Relaxed crystal structures

Na2BaTi2Si4O14 (Ima2), relaxed in r2SCAN:
{"group": "Ima2", "cell": {"a": 10.411, "b": 13.92, "c": 8.1}, "sites": [["Na", "4a", 0, 0, 0], ["Na", "4b", 0.25, 0.1509, 0.0062], ["Ba", "4b", 0.25, 0.7488, 0.5016], ["Ti", "4b", 0.25, 0.5316, 0.7724], ["Ti", "4b", 0.25, 0.5334, 0.2746], ["Si", "8c", 0.0298, 0.1445, 0.2961], ["Si", "8c", 0.0299, 0.1452, 0.6924], ["O", "4b", 0.25, 0.5343, 0.9837], ["O", "4b", 0.25, 0.5475, 0.4856], ["O", "8c", 0.0368, 0.1408, 0.4943], ["O", "8c", 0.0892, 0.2493, 0.2421], ["O", "8c", 0.1172, 0.0659, 0.7809], ["O", "8c", 0.1192, 0.0647, 0.2119], ["O", "8c", 0.1188, 0.6387, 0.7383], ["O", "8c", 0.1192, 0.6405, 0.2476]]}

BaZrSi3O9 (P-6c2), relaxed in r2SCAN:
{"group": "P-6c2", "cell": {"a": 6.785, "c": 10.061}, "sites": [["Ba", "2e", "2/3", "1/3", 0], ["Zr", "2c", "1/3", "2/3", 0], ["Si", "6k", 0.0563, 0.2794, 0.25], ["O", "6k", 0.2455, 0.1963, 0.25], ["O", "12l", 0.0729, 0.4191, 0.117]]}

BaBe2Si2O7 (Fmm2), relaxed in r2SCAN:
{"group": "Fmm2", "cell": {"a": 11.641, "b": 6.122, "c": 7.516}, "sites": [["Ba", "4a", 0, 0, 0], ["Si", "8d", 0.1291, 0, 0.5561], ["Be", "8b", 0.25, 0.25, 0.2906], ["O", "4a", 0, 0, 0.4603], ["O", "8d", 0.2289, 0, 0.4033], ["O", "16e", 0.1353, 0.2849, 0.179]]}

LiBaSi2BO7 (C2), relaxed in r2SCAN:
{"group": "C2", "cell": {"a": 6.711, "b": 6.87, "c": 6.921, "beta": 120.91}, "sites": [["Ba", "2a", 0, 0.99, 0], ["Li", "2b", 0, 0.2992, 0.5], ["B", "2b", 0, 0.7156, 0.5], ["Si", "4c", 0.1511, 0.5032, 0.2485], ["O", "2a", 0, 0.394, 0], ["O", "4c", 0.2922, 0.333, 0.4335], ["O", "4c", 0.9609, 0.5876, 0.3102], ["O", "4c", 0.304, 0.6663, 0.2249]]}

BaSi3O7 (C2), relaxed in r2SCAN:
{"group": "C2", "cell": {"a": 7.044, "b": 6.977, "c": 7.171, "beta": 119.65}, "sites": [["Ba", "2a", 0, 0.995, 0], ["Si", "2b", 0, 0.7311, 0.5], ["Si", "4c", 0.1408, 0.5156, 0.2254], ["O", "2a", 0, 0.3915, 0], ["O", "4c", 0.2826, 0.3592, 0.4143], ["O", "4c", 0.9687, 0.6038, 0.2977], ["O", "4c", 0.2726, 0.6733, 0.1811]]}

Li2BaSi6O14 (P2), relaxed in r2SCAN:
{"group": "P2", "cell": {"a": 7.049, "b": 7.154, "c": 7.318, "beta": 121.48}, "sites": [["Ba", "1a", 0, 0.99, 0], ["Li", "1b", 0, 0.2719, 0.5], ["Li", "1d", 0.5, 0.7679, 0.5], ["Si", "1b", 0, 0.6906, 0.5], ["Si", "1d", 0.5, 0.2082, 0.5], ["Si", "2e", 0.137, 0.505, 0.2303], ["Si", "2e", 0.6609, -0.013, 0.2405], ["O", "1a", 0, 0.3971, 0], ["O", "1c", 0.5, 0.9033, 0], ["O", "2e", 0.2793, 0.3332, 0.3969], ["O", "2e", 0.7744, 0.8125, 0.4123], ["O", "2e", 0.9626, 0.5542, 0.308], ["O", "2e", 0.4917, 0.075, 0.3154], ["O", "2e", 0.2642, 0.6857, 0.2312], ["O", "2e", 0.8448, 0.1192, 0.2517]]}

Li2Ba2BeSi5O14 (P2), relaxed in r2SCAN:
{"group": "P2", "cell": {"a": 6.812, "b": 7.093, "c": 7.055, "beta": 120.7}, "sites": [["Ba", "1a", 0, 0.99, 0], ["Ba", "1c", 0.5, 0.5103, 0], ["Li", "1b", 0, 0.3047, 0.5], ["Li", "1d", 0.5, 0.78, 0.5], ["Be", "1b", 0, 0.7319, 0.5], ["Si", "1d", 0.5, 0.2348, 0.5], ["Si", "2e", 0.1269, 0.5196, 0.2345], ["Si", "2e", 0.6521, 0.0089, 0.2452], ["O", "1a", 0, 0.3977, 0], ["O", "1c", 0.5, 0.9057, 0], ["O", "2e", 0.2745, 0.359, 0.4299], ["O", "2e", 0.7713, 0.8542, 0.4355], ["O", "2e", 0.9413, 0.5965, 0.2899], ["O", "2e", 0.4524, 0.1071, 0.2898], ["O", "2e", 0.2918, 0.6693, 0.2189], ["O", "2e", 0.8044, 0.1687, 0.2265]]}

Li2Ba2BeSi5O14 (C2), relaxed in r2SCAN:
{"group": "C2", "cell": {"a": 12.135, "b": 7.081, "c": 6.824, "beta": 91.88}, "sites": [["Ba", "4c", 0.7492, 0, 0.2404], ["Li", "2a", 0, 0.3078, 0], ["Li", "2b", 0, 0.7781, 0.5], ["Be", "2a", 0, 0.731, 0], ["Si", "2b", 0, 0.2347, 0.5], ["Si", "4c", 0.8653, 0.5211, 0.2618], ["Si", "4c", 0.8746, 0.0069, 0.7781], ["O", "4c", 0.7474, 0.4009, 0.2468], ["O", "4c", 0.9625, 0.3581, 0.3104], ["O", "4c", 0.9705, 0.8539, 0.8039], ["O", "4c", 0.8944, 0.5961, 0.0479], ["O", "4c", 0.8955, 0.1057, 0.5573], ["O", "4c", 0.8581, 0.6674, 0.4367], ["O", "4c", 0.8645, 0.1705, 0.9362]]}

BaMgSiO4 (P63), relaxed in r2SCAN:
{"group": "P6_3", "cell": {"a": 9.129, "c": 8.756}, "sites": [["Ba", "2a", 0, 0, 0.25], ["Ba", "2b", "1/3", "2/3", 0.2329], ["Ba", "2b", "2/3", "1/3", 0.2252], ["Mg", "6c", 0.6807, 0.6683, 0.5369], ["Si", "6c", 0.6602, 0.9884, 0.4322], ["O", "6c", 0.7639, 0.9091, 0.5176], ["O", "6c", 0.4658, 0.9062, 0.4933], ["O", "6c", 0.7633, 0.1939, 0.4494], ["O", "6c", 0.7123, 0.6501, 0.7519]]}

Li2Ba2BeSi5O14 (Cc), relaxed in r2SCAN:
{"group": "Cc", "cell": {"a": 9.673, "b": 9.984, "c": 12.948, "beta": 111.42}, "sites": [["Ba", "4a", -0.0191, 0.1093, -0.0117], ["Ba", "4a", 0.5, 0.0983, 0], ["Li", "4a", 0.3806, 0.0829, 0.2475], ["Li", "4a", 0.8632, 0.0833, 0.2466], ["Be", "4a", 0.1173, 0.4054, 0.2487], ["Si", "4a", 0.6167, 0.4009, 0.2477], ["Si", "4a", 0.1963, 0.1564, 0.3769], ["Si", "4a", 0.703, 0.146, 0.3791], ["Si", "4a", 0.298, 0.3264, 0.1236], ["Si", "4a", 0.8113, 0.3322, 0.1159], ["O", "4a", 0.1973, 0.3933, 0.0019], ["O", "4a", 0.6932, 0.3964, -0.0018], ["O", "4a", 0.476, 0.3583, 0.1389], ["O", "4a", 0.9777, 0.3758, 0.1346], ["O", "4a", 0.3613, 0.1364, 0.3808], ["O", "4a", 0.8702, 0.1393, 0.3875], ["O", "4a", 0.5875, 0.0559, 0.285], ["O", "4a", 0.0825, 0.0495, 0.2841], ["O", "4a", 0.2715, 0.4063, 0.2221], ["O", "4a", 0.7633, 0.4043, 0.215], ["O", "4a", 0.6426, 0.3052, 0.3546], ["O", "4a", 0.1324, 0.3055, 0.3517], ["O", "4a", 0.2732, 0.1693, 0.1129], ["O", "4a", 0.7866, 0.1743, 0.1115]]}

Li2Ba2BeSi5O14 (P21), relaxed in r2SCAN:
{"group": "P2_1", "cell": {"a": 10.025, "b": 12.116, "c": 4.873, "beta": 90.69}, "sites": [["Ba", "2a", 0.8238, 0.0512, 0.7699], ["Ba", "2a", 0.3677, 0, 0.7631], ["Li", "2a", 0.8262, 0.2701, 0.3026], ["Li", "2a", 0.3403, 0.268, 0.1967], ["Be", "2a", 0.6445, 0.2694, 0.7924], ["Si", "2a", 0.1507, 0.2717, 0.7152], ["Si", "2a", 0.8908, 0.3936, 0.8243], ["Si", "2a", 0.5753, 0.1461, 0.2842], ["Si", "2a", 0.4012, 0.4035, 0.6778], ["Si", "2a", 0.0811, 0.1341, 0.2273], ["O", "2a", 0.6482, 0.0241, 0.2033], ["O", "2a", 0.5992, 0.1618, 0.613], ["O", "2a", 0.8857, 0.404, 0.1478], ["O", "2a", 0.7986, 0.2994, 0.6878], ["O", "2a", 0.6581, 0.2376, 0.1156], ["O", "2a", 0.0489, 0.3737, 0.729], ["O", "2a", 0.421, 0.1325, 0.2063], ["O", "2a", 0.1518, 0.0168, 0.3023], ["O", "2a", 0.1116, 0.1656, 0.902], ["O", "2a", 0.3769, 0.4038, 0.354], ["O", "2a", 0.2964, 0.3128, 0.8208], ["O", "2a", 0.1643, 0.2292, 0.4004], ["O", "2a", 0.5517, 0.3789, 0.7678], ["O", "2a", 0.9263, 0.1337, 0.2787]]}
